Relaxed point defects in Ga3AlP4 (I-42m)

Each is one defect in a periodic cell, named by the atoms that it adds and removes. Nearby atoms may have rearranged, and its site needn't be the most stable one. Unless it was free, the lattice is the bulk crystal's, which may come from another functional.

One interstitial H atom (Al4Ga12HP16, net moment 1 μB), relaxed in r2SCAN with the lattice free:
33
Lattice="5.4624 5.4719 -0.0061 5.4734 -5.4828 -0.0021 -16.3955 0.0204 -10.937" pbc="T T T"
Al -8.178 -2.716 -10.936
Ga -10.918 0.02 -10.937
H -10.559 3.071 -10.615
P -9.73 3.962 -9.726
P -9.561 -1.357 -9.574
P -12.322 1.354 -9.564
P -6.821 1.391 -9.56
Ga -8.198 0.007 -8.211
Ga -2.752 -0.01 -8.194
Ga -5.456 2.759 -8.196
Ga -5.511 -2.786 -8.131
P -4.085 -4.126 -6.82
P -6.85 -1.358 -6.819
P -1.367 -1.378 -6.835
P -4.105 1.381 -6.831
Ga -2.722 -2.748 -5.468
Al -5.473 0.013 -5.469
Al -0.002 -0.012 -5.463
Ga -2.747 2.746 -5.456
P -1.36 -4.106 -4.093
P -4.101 -1.374 -4.134
P 1.365 -1.372 -4.088
P -1.371 1.371 -4.112
Ga -2.745 -0.014 -2.767
Ga 0.004 2.746 -2.759
Ga 0.006 -2.739 -2.72
Ga 2.735 -0.001 -2.734
P 4.125 -1.365 -1.382
P 6.85 1.339 -1.395
P 1.378 1.395 -1.382
P 4.085 4.121 -1.391
Ga 5.442 -5.414 -0.047
Al 2.789 -2.772 -0.043

One Al vacancy (Al7Ga24P32, net moment 3 μB), relaxed in r2SCAN:
63
Lattice="-10.9183 0 0 0 -10.9183 0 16.3774 16.3774 10.918" pbc="T T T"
Al -8.192 -8.192 0.002
Ga 0 -5.459 0
Al -2.726 -2.726 0.002
Ga -5.459 0 0
Ga 0 0 0.004
P -4.098 -6.82 1.367
P 1.359 -6.832 1.372
P -6.82 -4.098 1.367
P -1.359 -4.086 1.372
P -4.086 -1.359 1.372
P 1.366 -1.366 1.362
P -6.832 1.359 1.372
P -1.366 1.366 1.362
Ga -2.728 -5.456 2.731
Ga 2.728 -5.462 2.731
Ga -5.456 -2.728 2.731
Ga -5.462 2.728 2.731
Ga 0.006 -2.707 2.754
Ga -2.707 0.006 2.754
Ga 2.707 -0.006 2.754
Ga -0.006 2.707 2.754
P -4.084 -4.084 4.095
P 1.367 -4.093 4.094
P 4.093 -1.367 4.094
P -1.336 -1.336 4.12
P 1.336 1.336 4.12
P -4.093 1.367 4.094
P -1.367 4.093 4.094
P 4.084 4.084 4.095
Ga -2.705 -2.705 5.463
Ga 2.705 -2.705 5.455
Al 5.459 0 5.459
Ga -2.705 2.705 5.455
Ga 2.705 2.705 5.463
Al 0 5.459 5.459
Al 5.459 5.459 5.459
P 9.582 1.336 6.798
P 4.093 1.367 6.824
P 1.367 4.093 6.824
P 6.834 4.084 6.823
P 4.084 6.834 6.823
P 9.551 6.825 6.824
P 1.336 9.582 6.798
P 6.825 9.551 6.824
Ga 5.462 2.728 8.188
Ga 10.925 2.707 8.164
Ga 2.728 5.462 8.188
Ga 8.191 5.456 8.188
Ga 5.456 8.191 8.188
Ga 10.912 8.212 8.164
Ga 2.707 10.925 8.164
Ga 8.212 10.912 8.164
P 9.559 4.086 9.546
P 12.278 6.832 9.546
P 4.086 9.559 9.546
P 6.832 12.278 9.546
P 4.098 4.098 9.551
P 6.82 6.82 9.551
P 9.552 9.552 9.556
P 12.285 12.285 9.556
Al 13.644 8.192 10.916
Ga 10.918 10.918 10.914
Al 8.192 13.644 10.916

Si in place of one P atom (Al16Ga48P63Si, charge -1), relaxed in r2SCAN:
128
Lattice="0 -10.9183 -10.918 -10.9183 0 -10.918 10.9183 0 -10.918" pbc="T T T"
Ga -2.717 -10.915 -30.028
Ga 2.71 -10.9 -30.012
Ga 0.018 -8.206 -30.013
Si 1.359 -9.557 -28.645
Ga -2.712 -8.186 -27.298
Ga 2.72 -8.198 -27.309
Al 0.003 -5.479 -27.299
P -1.381 -9.564 -25.916
P 4.107 -9.537 -25.922
P 1.382 -6.813 -25.921
Ga -2.735 -10.911 -24.559
Ga 2.73 -10.913 -24.584
Ga 0.005 -8.188 -24.583
Ga 5.461 -8.197 -24.561
Ga 2.72 -5.455 -24.561
P -4.097 -9.554 -23.199
P 1.365 -9.554 -23.204
P 6.824 -9.555 -23.198
P -1.361 -6.827 -23.206
P 4.094 -6.821 -23.2
P 1.363 -4.093 -23.197
Ga -5.457 -10.91 -21.834
Ga 0.003 -10.917 -21.836
Al -8.19 -8.188 -21.821
Al -2.73 -8.187 -21.842
Al 2.728 -8.189 -21.841
Al 8.186 -8.196 -21.838
Ga -0.006 -5.457 -21.838
Ga 5.456 -5.461 -21.831
Al 2.723 -2.73 -21.838
Ga -0.003 -0.002 -21.819
P -6.816 -9.566 -20.484
P -1.367 -9.553 -20.472
P 4.094 -9.553 -20.474
P 9.542 -9.542 -20.484
P -4.095 -6.829 -20.474
P 1.363 -6.823 -20.474
P 6.825 -6.823 -20.471
P -1.367 -4.093 -20.473
P 4.094 -4.093 -20.471
P 1.375 -1.377 -20.484
Ga -2.735 -10.917 -19.103
Ga -5.477 -8.19 -19.11
Ga -0.002 -8.188 -19.107
Ga 5.462 -8.19 -19.105
Ga -8.186 -5.477 -19.109
Ga -2.734 -5.458 -19.113
Ga 2.726 -5.455 -19.105
Ga 8.188 -5.457 -19.096
Ga -0.002 -2.715 -19.111
Ga 5.459 -2.73 -19.095
P 9.546 -6.817 -17.758
P 4.098 -1.373 -17.757
P -4.102 -9.552 -17.741
P 1.364 -9.553 -17.74
P 6.829 -9.553 -17.74
P -6.809 -6.811 -17.731
P -1.368 -6.822 -17.743
P 4.094 -6.823 -17.741
P -4.097 -4.096 -17.743
P 1.363 -4.087 -17.743
P 6.824 -4.093 -17.742
P -1.388 -1.386 -17.732
Al 5.462 -10.917 -16.381
Ga -2.734 -8.192 -16.378
Ga 2.73 -8.187 -16.375
Al -5.458 -5.457 -16.384
Al 0 -5.455 -16.382
Al 5.462 -5.456 -16.377
Ga -2.739 -2.738 -16.379
Ga 2.729 -2.714 -16.378
Ga 8.184 -2.733 -16.371
Al -0.017 -0.017 -16.367
Al 5.438 0 -16.382
P -1.367 -9.556 -15.012
P 4.096 -9.553 -15.013
P -4.096 -6.825 -15.013
P 1.363 -6.822 -15.014
P 6.826 -6.826 -15.017
P -6.823 -4.094 -15.012
P -1.368 -4.098 -15.011
P 4.092 -4.094 -15.017
P 9.557 -4.1 -15.019
P -4.097 -1.365 -15.011
P 1.353 -1.381 -14.996
P 6.817 -1.36 -15.018
Ga 5.457 -2.728 -13.65
Ga 2.727 -10.915 -13.644
Ga 0.001 -8.191 -13.644
Ga 5.461 -8.184 -13.646
Ga -2.731 -5.464 -13.646
Ga 2.732 -5.457 -13.646
Ga 8.189 -5.46 -13.65
Ga -5.462 -2.727 -13.647
Ga 0.005 -2.737 -13.641
Ga 10.913 -2.733 -13.647
Ga 8.184 -0.005 -13.646
P 1.363 -9.554 -12.275
P -1.365 -6.824 -12.281
P 4.091 -6.825 -12.281
P -4.095 -4.094 -12.279
P 1.364 -4.096 -12.28
P 6.822 -4.096 -12.285
P -6.823 -1.362 -12.281
P -1.364 -1.365 -12.28
P 4.092 -1.359 -12.287
P 9.555 -1.364 -12.282
Ga 0.008 -5.458 -10.917
Ga 5.458 -5.46 -10.916
Al -2.727 -2.728 -10.915
Al 2.734 -2.73 -10.925
Al 8.187 -2.73 -10.922
Ga 5.46 -0.003 -10.919
P 1.352 -6.813 -9.566
P -1.365 -4.095 -9.553
P 4.09 -4.095 -9.555
P -4.094 -1.367 -9.554
P 1.368 -1.368 -9.555
P 6.826 -1.364 -9.554
Ga 0.002 -2.733 -8.184
Ga 5.46 -2.732 -8.194
Ga 2.73 -0.001 -8.189
P 1.367 -4.101 -6.825
P -1.368 -1.367 -6.82
P 4.095 -1.368 -6.824
Ga 2.726 -2.734 -5.459
Al -0.002 -0.002 -5.459
P 1.364 -1.366 -4.094

Si in place of one P atom (Al16Ga48P63Si, charge +1), loosely relaxed in r2SCAN:
128
Lattice="0 -10.9183 -10.918 -10.9183 0 -10.918 10.9183 0 -10.918" pbc="T T T"
Si 1.378 -9.539 -28.69
Al -0.008 -5.465 -27.287
Ga 2.717 -8.204 -27.21
P 4.11 -9.559 -25.901
P -1.383 -9.54 -25.907
P 1.36 -6.81 -25.901
Ga -5.466 -8.189 -24.557
Ga -0.004 -2.732 -24.556
Ga -0.005 -8.181 -24.535
Ga 5.469 -8.188 -24.539
Ga -2.735 -5.462 -24.548
Ga 2.731 -5.45 -24.539
P -4.096 -9.55 -23.197
P 1.361 -9.556 -23.188
P 6.816 -9.565 -23.193
P -1.372 -6.82 -23.18
P 4.097 -6.82 -23.192
P 1.354 -4.101 -23.193
Al -8.196 -8.195 -21.825
Al -2.736 -8.191 -21.819
Al 2.729 -8.188 -21.824
Ga -5.466 -5.465 -21.82
Ga -0.004 -5.459 -21.816
Ga 5.46 -5.455 -21.82
Al -2.733 -2.732 -21.824
Ga -0.004 -0.003 -21.824
P -6.809 -9.567 -20.49
P -1.367 -9.556 -20.464
P 4.09 -9.556 -20.464
P 9.53 -9.549 -20.496
P -4.104 -6.828 -20.459
P 1.362 -6.826 -20.465
P 6.819 -6.825 -20.47
P -1.37 -4.095 -20.46
P 4.092 -4.096 -20.47
P 1.37 -1.384 -20.494
Ga 8.183 -10.906 -19.102
Ga -5.469 -8.205 -19.093
Ga -0.002 -8.191 -19.095
Ga 5.452 -8.186 -19.099
Ga 10.892 -8.191 -19.101
Ga -8.207 -5.472 -19.093
Ga -2.73 -5.467 -19.095
Ga 2.728 -5.461 -19.099
Ga 8.177 -5.455 -19.094
Ga -5.469 -2.73 -19.095
Ga 0.011 -2.729 -19.103
Ga 5.463 -2.739 -19.095
Ga 2.732 -0.016 -19.102
P -1.358 -1.356 -17.752
P -4.094 -9.56 -17.735
P 1.364 -9.553 -17.735
P 6.819 -9.548 -17.738
P -6.844 -6.844 -17.737
P -1.37 -6.83 -17.735
P 4.086 -6.827 -17.735
P 9.535 -6.813 -17.746
P -4.097 -4.096 -17.745
P 1.367 -4.094 -17.738
P 6.823 -4.095 -17.731
P 4.104 -1.381 -17.747
Al 5.453 -10.916 -16.376
Ga -2.731 -8.196 -16.368
Ga 2.726 -8.191 -16.365
Ga 8.182 -8.181 -16.371
Al -5.467 -5.467 -16.36
Al 0.001 -5.463 -16.377
Al 5.454 -5.463 -16.368
Ga -8.196 -2.732 -16.368
Ga -2.732 -2.729 -16.36
Ga 2.736 -2.733 -16.372
Ga 8.188 -2.731 -16.362
Al 5.455 -0.01 -16.371
Al -0.024 -0.019 -16.293
P -1.368 -9.558 -15.009
P 4.092 -9.555 -15.009
P -4.096 -6.828 -15.013
P 1.362 -6.823 -15.009
P 6.82 -6.823 -15.003
P -6.829 -4.096 -15.012
P -1.363 -4.092 -15.017
P 4.093 -4.097 -15.004
P 9.547 -4.099 -15.002
P -4.095 -1.363 -15.017
P 1.377 -1.38 -14.991
P 6.819 -1.373 -15.002
Ga -0.002 -8.192 -13.643
Ga -2.732 -5.46 -13.642
Ga 2.727 -5.464 -13.639
Ga -5.462 -2.73 -13.642
Ga -0.007 -2.741 -13.625
Ga 5.455 -2.735 -13.63
Ga -2.744 -0.004 -13.625
Ga 2.734 -0.006 -13.617
Ga 8.186 -0.004 -13.639
P 1.359 -9.558 -12.28
P -1.366 -6.82 -12.29
P 4.092 -6.825 -12.275
P -4.098 -4.096 -12.29
P 1.366 -4.095 -12.28
P 6.817 -4.1 -12.269
P -6.823 -1.365 -12.289
P -1.367 -1.364 -12.277
P 4.095 -1.373 -12.262
P 9.548 -1.369 -12.277
Al -2.742 -8.184 -10.925
Ga -0.011 -5.454 -10.917
Al -8.185 -2.739 -10.925
Al -2.735 -2.735 -10.909
Al 2.725 -2.738 -10.901
Ga -5.453 -0.008 -10.918
Ga -0.002 -0.003 -10.9
Ga 5.456 -0.005 -10.898
P 1.349 -6.81 -9.571
P -1.37 -4.095 -9.552
P -4.095 -1.368 -9.553
P 4.089 -4.105 -9.54
P 1.362 -1.367 -9.545
P 6.821 -1.369 -9.543
Ga -0.005 -2.734 -8.179
Ga -2.731 -0.007 -8.179
Ga 2.725 -0.002 -8.177
P 1.359 -4.097 -6.816
P -1.367 -1.369 -6.817
P 4.087 -1.369 -6.816
Al -0.001 -0.003 -5.452
P 1.361 -1.369 -4.09
Ga 2.725 -0.001 -2.724

Si in place of one P atom (Al16Ga48P63Si, atomic moments summing to 0.5 μB), relaxed in r2SCAN:
128
Lattice="0 -10.9183 -10.918 -10.9183 0 -10.918 10.9183 0 -10.918" pbc="T T T"
Si 1.379 -9.54 -28.686
Al -0.004 -5.466 -27.296
Ga 2.718 -8.204 -27.234
P 4.112 -9.556 -25.908
P -1.377 -9.543 -25.913
P 1.365 -6.809 -25.908
Ga -2.738 -10.917 -24.553
Ga 5.468 -8.191 -24.55
Ga -2.731 -5.462 -24.559
Ga -0.001 -2.732 -24.563
Ga 0.001 -8.181 -24.55
Ga 2.729 -5.452 -24.549
P -4.094 -9.55 -23.199
P 1.364 -9.555 -23.193
P 6.82 -9.56 -23.195
P -1.368 -6.821 -23.188
P 4.1 -6.821 -23.196
P 1.359 -4.099 -23.196
Al -8.192 -8.194 -21.83
Al -2.732 -8.189 -21.829
Al 2.733 -8.187 -21.833
Ga -5.462 -5.464 -21.829
Ga -0.001 -5.459 -21.825
Ga 5.462 -5.457 -21.828
Al -2.73 -2.732 -21.835
Ga -0.003 -0.004 -21.83
P -6.81 -9.565 -20.488
P -1.365 -9.555 -20.468
P 4.093 -9.554 -20.468
P 9.535 -9.549 -20.494
P -4.099 -6.827 -20.465
P 1.366 -6.826 -20.468
P 6.824 -6.824 -20.473
P -1.369 -4.095 -20.466
P 4.096 -4.095 -20.473
P 1.371 -1.382 -20.493
Ga 8.188 -10.909 -19.111
Ga -5.467 -8.2 -19.102
Ga 0 -8.19 -19.103
Ga 5.459 -8.186 -19.105
Ga 10.902 -8.196 -19.106
Ga -8.2 -5.47 -19.102
Ga -2.73 -5.464 -19.103
Ga 2.731 -5.458 -19.106
Ga 8.182 -5.455 -19.099
Ga 0.01 -2.729 -19.111
Ga 5.465 -2.737 -19.1
Ga 2.727 -0.011 -19.107
P 9.541 -6.815 -17.75
P -1.362 -1.362 -17.751
P 4.105 -1.378 -17.752
P -4.093 -9.557 -17.739
P 1.366 -9.553 -17.739
P 6.824 -9.551 -17.742
P -6.834 -6.836 -17.737
P -1.367 -6.828 -17.738
P 4.09 -6.827 -17.739
P -4.096 -4.096 -17.744
P 1.368 -4.094 -17.741
P 6.825 -4.094 -17.737
Ga -2.732 -8.192 -16.373
Ga 2.729 -8.19 -16.37
Ga 8.189 -8.182 -16.379
Al -5.464 -5.465 -16.37
Al 0.002 -5.46 -16.381
Al 5.458 -5.461 -16.376
Ga -8.19 -2.732 -16.372
Ga -2.73 -2.73 -16.37
Ga 2.738 -2.729 -16.381
Ga 8.19 -2.731 -16.37
Al 5.455 -0.007 -16.378
Al -0.022 -0.021 -16.315
P -1.365 -9.555 -15.013
P 4.095 -9.557 -15.012
P -4.095 -6.824 -15.012
P 1.363 -6.824 -15.012
P 6.822 -6.824 -15.01
P -6.824 -4.097 -15.012
P -1.361 -4.092 -15.017
P 4.095 -4.096 -15.01
P 9.553 -4.098 -15.008
P -4.091 -1.363 -15.016
P 1.377 -1.378 -14.996
P 6.822 -1.37 -15.009
Ga -0.001 -8.19 -13.646
Ga 5.457 -8.189 -13.646
Ga -2.728 -5.459 -13.647
Ga 2.73 -5.462 -13.646
Ga -5.459 -2.729 -13.647
Ga 0 -2.737 -13.635
Ga 5.457 -2.732 -13.641
Ga 2.737 -0.001 -13.631
Ga 8.186 -0.001 -13.646
P 1.361 -9.557 -12.282
P -1.364 -6.82 -12.286
P 4.094 -6.826 -12.28
P -4.094 -4.095 -12.289
P 1.368 -4.095 -12.282
P 6.821 -4.099 -12.277
P -6.821 -1.365 -12.286
P -1.364 -1.363 -12.282
P 4.097 -1.37 -12.269
P 9.55 -1.367 -12.284
Al -2.736 -8.188 -10.928
Ga -0.002 -5.455 -10.919
Al -8.187 -2.737 -10.927
Al -2.731 -2.732 -10.918
Al 2.729 -2.736 -10.91
Ga -5.453 -0.002 -10.921
Ga 0 -0.002 -10.91
Ga 5.459 -0.003 -10.908
P 1.354 -6.814 -9.568
P -1.368 -4.094 -9.555
P -4.092 -1.368 -9.556
P 1.365 -1.366 -9.55
P 4.092 -4.102 -9.547
P 6.823 -1.37 -9.549
Ga -0.001 -2.734 -8.187
Ga 5.455 -2.731 -8.185
Ga -2.731 -0.005 -8.187
Ga 2.729 -0.001 -8.185
P 1.364 -4.095 -6.819
P -1.364 -1.368 -6.822
P 4.092 -1.368 -6.82
Al 0 -0.002 -5.458
Al 5.459 0.001 -5.462
P 1.364 -1.367 -4.094
Ga 2.727 -0.002 -2.727

One Ga vacancy (Al8Ga23P32, net moment 3 μB), relaxed in r2SCAN:
63
Lattice="-10.9183 0 0 0 -10.9183 0 16.3774 16.3774 10.918" pbc="T T T"
Al -8.212 -8.198 0.023
Al -2.707 -8.179 0.023
Ga -0.004 -5.478 0.023
Al -8.19 -2.732 0
Al -2.728 -2.727 0
Ga 0.004 0.019 0.023
P -4.099 -6.819 1.363
P 1.342 -6.84 1.387
P -6.828 -4.102 1.365
P -1.366 -4.094 1.364
P -4.09 -1.357 1.365
P 1.366 -1.366 1.364
P -6.819 1.36 1.363
P -1.342 1.381 1.387
Ga -2.711 -5.479 2.725
Ga 2.709 -5.478 2.734
Ga -5.459 -2.73 2.73
Ga 0 -2.73 2.73
Ga -2.709 0.019 2.734
Ga 2.711 0.02 2.725
Ga -5.459 2.73 2.729
P -4.086 -4.099 4.094
P 1.369 -4.09 4.096
P -1.369 -1.37 4.096
P 4.086 -1.36 4.094
P -4.095 1.364 4.095
P 1.349 1.388 4.072
P -1.349 4.071 4.072
P 4.095 4.096 4.095
Al -0.009 0.023 5.436
Ga -2.711 2.725 5.436
Ga 2.711 2.734 5.436
Al 0.009 5.436 5.436
Ga 2.727 -2.725 5.46
Al 5.457 0.001 5.459
Al 5.461 5.458 5.459
Ga -2.727 8.184 5.46
P 4.084 1.37 6.818
P 9.547 1.365 6.826
P 1.372 4.094 6.826
P 6.834 4.089 6.818
P 4.094 6.829 6.823
P 9.559 6.812 6.816
P 6.824 9.548 6.823
P 1.359 9.565 6.816
Ga 5.459 2.73 8.189
Ga 10.918 2.73 8.184
Ga 2.732 5.462 8.191
Ga 8.192 5.456 8.186
Ga 5.459 8.189 8.193
Ga 10.918 8.189 8.189
Ga 2.726 10.921 8.186
Ga 8.186 10.915 8.191
P 4.099 4.105 9.559
P 9.559 4.094 9.554
P 6.824 6.817 9.551
P 12.295 6.829 9.561
P 9.542 9.548 9.561
P 4.094 9.56 9.551
P 6.819 12.273 9.559
P 12.278 12.283 9.554
Ga 10.923 5.462 10.917
Ga 10.913 10.915 10.917

Hf in place of one Ga atom (Al6Ga17HfP24, charge +1), loosely relaxed in r2SCAN:
48
Lattice="2.7296 -8.1887 -5.459 2.7296 8.1887 -5.459 8.1887 -2.7296 5.459" pbc="T T T"
Ga 5.458 -2.74 -8.19
Hf 5.463 2.725 -8.166
P 6.838 -4.093 -6.842
P 4.097 -1.36 -6.837
P 9.56 -1.388 -6.833
P 6.92 1.278 -6.747
P 4.008 4.171 -6.745
Al 5.49 -5.471 -5.496
Ga 8.184 -2.734 -5.467
Al 5.449 -0.035 -5.422
P 4.161 -4.02 -4.164
P 12.217 -1.445 -4.164
P 6.826 -6.828 -4.107
P 9.534 -4.106 -4.109
P 6.843 -1.371 -4.085
P 4.098 1.366 -4.093
P 9.57 1.353 -4.086
P 6.833 4.093 -4.095
P 4.086 6.824 -4.087
Ga 5.501 -8.23 -2.763
Ga 8.181 -5.464 -2.739
Ga 10.869 -2.766 -2.715
Ga 5.494 -2.697 -2.693
Ga 2.734 0.003 -2.73
Ga 8.191 0.009 -2.722
Ga 5.471 2.728 -2.734
P 9.544 -6.822 -1.374
P 6.835 -4.1 -1.36
P 4.092 -1.356 -1.359
P 9.544 -1.367 -1.362
P 1.363 1.367 -1.376
P 6.825 1.364 -1.369
P 9.539 4.091 -1.372
Al 8.166 -8.178 -0.035
Ga 5.504 -5.438 0.039
Ga 10.891 -5.423 -0.044
Al 2.749 -2.702 0.033
Al 8.183 -2.722 0.006
Ga 0.029 -0.04 -0.046
Ga 5.467 0.004 -0.006
Ga 10.868 -0.025 0.047
Al 8.182 2.724 -0.001
P 9.559 -4.084 1.357
P 6.817 -1.362 1.36
P 9.533 1.367 1.378
Ga 8.165 -5.421 2.697
Ga 5.468 -2.729 2.722
Ga 8.175 -0.002 2.728

Hf in place of one Ga atom (Al6Ga17HfP24, charge -1, atomic moments summing to 1 μB), loosely relaxed in r2SCAN:
48
Lattice="2.7296 -8.1887 -5.459 2.7296 8.1887 -5.459 8.1887 -2.7296 5.459" pbc="T T T"
Ga 5.477 -2.747 -8.141
Ga 8.231 -0.008 -8.138
Ga 5.456 2.755 -8.139
P 6.844 -4.116 -6.791
P 4.097 -1.377 -6.804
P 9.589 -1.381 -6.801
P 6.84 1.364 -6.824
P 4.077 4.124 -6.814
Ga 2.729 -2.739 -5.459
Al 5.48 -0.001 -5.472
Ga 8.19 2.722 -5.456
Al 5.446 5.474 -5.451
Al 5.469 -5.466 -5.444
Ga 8.214 -2.734 -5.446
Al 10.945 -0.018 -5.441
P 6.828 -6.836 -4.084
P 4.089 -4.102 -4.09
P 9.568 -4.095 -4.075
P 6.829 -1.374 -4.099
P 9.544 1.333 -4.131
P 4.117 1.375 -4.143
P 6.802 4.084 -4.137
P 12.25 -1.32 -4.003
P 4.162 6.779 -4.001
Ga 2.761 0.018 -2.773
Ga 8.195 -5.465 -2.721
Ga 5.451 -2.73 -2.73
Ga 10.908 -2.713 -2.672
Ga 8.187 -0.002 -2.727
Ga 5.456 2.733 -2.737
P 1.426 1.433 -1.451
P 9.444 3.999 -1.487
P 9.557 -6.835 -1.366
P 6.82 -4.096 -1.367
P 4.076 -1.37 -1.381
P 6.798 1.349 -1.374
P 9.518 -1.361 -1.332
Al 8.167 -2.731 0.017
Ga 5.435 -0.01 -0.016
Ga 10.911 0.016 -0.008
Al 8.157 2.719 -0.015
Hf 10.902 5.425 -0.036
P 9.563 1.403 1.337
P 9.553 -4.105 1.351
P 6.8 -1.356 1.354
Ga 8.183 -5.502 2.682
Ga 5.408 -2.724 2.681
Ga 8.198 0.04 2.687

Hf in place of one Ga atom (Al6Ga17HfP24, charge -3), loosely relaxed in r2SCAN:
48
Lattice="2.7296 -8.1887 -5.459 2.7296 8.1887 -5.459 8.1887 -2.7296 5.459" pbc="T T T"
Ga 5.488 -2.73 -8.118
Ga 8.235 -0.023 -8.11
Ga 5.436 2.734 -8.117
P 6.828 -4.153 -6.793
P 4.084 -1.401 -6.79
P 9.594 -1.42 -6.801
P 6.839 1.351 -6.829
P 4.054 4.137 -6.829
Al 5.475 -0.008 -5.485
Al 5.433 -5.499 -5.45
Ga 8.205 -2.757 -5.446
Al 10.984 -0.081 -5.442
Ga 8.177 2.712 -5.446
P 9.562 1.299 -4.166
P 4.117 1.378 -4.178
P 6.764 4.113 -4.181
P 6.815 -6.844 -4.09
P 4.072 -4.119 -4.092
P 9.575 -4.101 -4.071
P 6.818 -1.379 -4.109
P 12.304 -1.376 -4.028
P 4.134 6.81 -3.998
Ga 2.76 0.032 -2.773
Ga 5.456 2.74 -2.755
Ga 8.195 -5.475 -2.715
Ga 5.432 -2.734 -2.726
Ga 10.937 -2.701 -2.653
Ga 8.19 0 -2.732
P 9.383 3.96 -1.554
P 9.542 -6.853 -1.367
P 6.809 -4.105 -1.379
P 4.063 -1.371 -1.391
P 6.786 1.347 -1.392
P 1.382 1.383 -1.445
P 9.509 -1.357 -1.346
Hf 10.856 5.343 -0.093
Ga 10.899 -5.483 0.005
Al 2.657 -2.663 -0.009
Al 8.164 -2.73 -0.007
Ga 5.431 -0.013 -0.026
Ga 10.901 0.031 -0.018
Al 8.151 2.72 -0.023
P 9.54 -4.104 1.333
P 6.811 -1.352 1.334
P 9.566 1.423 1.325
Ga 8.18 -5.51 2.667
Ga 5.394 -2.71 2.652
Ga 8.217 0.047 2.703

Hf in place of one Ga atom (Al6Ga17HfP24, charge -2, atomic moments summing to 0.5 μB), loosely relaxed in r2SCAN:
48
Lattice="2.7296 -8.1887 -5.459 2.7296 8.1887 -5.459 8.1887 -2.7296 5.459" pbc="T T T"
Ga 5.479 -2.738 -8.134
Ga 8.243 -0.013 -8.128
Ga 5.456 2.757 -8.136
P 6.833 -4.129 -6.788
P 4.095 -1.386 -6.796
P 9.596 -1.396 -6.791
P 6.842 1.363 -6.826
P 4.074 4.129 -6.816
Al 5.48 0.002 -5.478
Ga 8.188 2.726 -5.458
Al 5.45 -5.48 -5.448
Ga 8.212 -2.741 -5.446
Al 10.968 -0.039 -5.441
P 4.122 1.385 -4.16
P 6.827 -6.833 -4.087
P 4.088 -4.102 -4.092
P 9.574 -4.091 -4.07
P 6.828 -1.371 -4.102
P 9.551 1.321 -4.145
P 6.798 4.101 -4.146
P 12.27 -1.332 -4.01
P 4.164 6.786 -4.002
Ga 2.759 0.038 -2.767
Ga 8.202 -5.464 -2.713
Ga 5.444 -2.724 -2.727
Ga 10.92 -2.695 -2.656
Ga 8.19 0.002 -2.724
Ga 5.462 2.742 -2.741
P 9.426 3.976 -1.508
P 9.554 -6.842 -1.36
P 6.818 -4.091 -1.369
P 4.072 -1.367 -1.382
P 1.388 1.395 -1.418
P 6.796 1.352 -1.374
P 9.512 -1.352 -1.325
Ga 10.917 -5.469 -0.002
Al 2.708 -2.698 -0.002
Al 8.167 -2.723 0.011
Ga 5.437 -0.009 -0.019
Ga 10.911 0.029 -0.012
Al 8.158 2.726 -0.013
Hf 10.871 5.376 -0.031
P 9.551 -4.102 1.34
P 6.81 -1.345 1.348
P 9.567 1.412 1.333
Ga 8.189 -5.501 2.67
Ga 5.423 -2.711 2.679
Ga 8.221 0.038 2.707

Hf in place of one Ga atom (Al6Ga17HfP24, atomic moments summing to 0.5 μB), loosely relaxed in r2SCAN:
48
Lattice="2.7296 -8.1887 -5.459 2.7296 8.1887 -5.459 8.1887 -2.7296 5.459" pbc="T T T"
Ga 5.461 -2.77 -8.137
Ga 5.467 2.768 -8.141
P 6.838 -4.12 -6.791
P 4.095 -1.374 -6.81
P 9.584 -1.385 -6.794
P 6.84 1.365 -6.822
P 4.083 4.117 -6.808
Al 5.476 -0.002 -5.469
Al 5.46 -5.467 -5.44
Ga 8.203 -2.735 -5.446
P 6.826 -6.837 -4.093
P 4.086 -4.097 -4.095
P 9.561 -4.097 -4.083
P 6.83 -1.37 -4.101
P 9.545 1.345 -4.122
P 4.111 1.374 -4.136
P 6.813 4.081 -4.123
P 12.221 -1.296 -3.992
P 4.184 6.749 -3.993
Ga 2.754 0.01 -2.78
Ga 5.514 -8.189 -2.68
Ga 8.188 -5.462 -2.731
Ga 5.457 -2.73 -2.739
Ga 10.88 -2.728 -2.671
Ga 8.187 -0.002 -2.731
Ga 5.453 2.73 -2.74
P 9.471 4.013 -1.465
P 9.556 -6.827 -1.375
P 6.82 -4.094 -1.372
P 4.086 -1.362 -1.386
P 1.409 1.419 -1.446
P 6.806 1.357 -1.377
P 9.521 -1.358 -1.331
Al 8.202 -8.184 -0.004
Ga 5.466 -5.46 -0.006
Ga 10.916 -5.468 -0.007
Al 2.743 -2.728 -0.015
Al 8.168 -2.734 0.01
Ga 5.443 -0.003 -0.02
Ga 10.914 0.009 -0.006
Al 8.161 2.716 -0.004
Hf 10.906 5.43 0.018
P 9.553 -4.105 1.345
P 6.801 -1.357 1.347
P 9.561 1.388 1.342
Ga 8.197 -5.497 2.678
Ga 5.423 -2.721 2.683
Ga 8.184 0.032 2.681
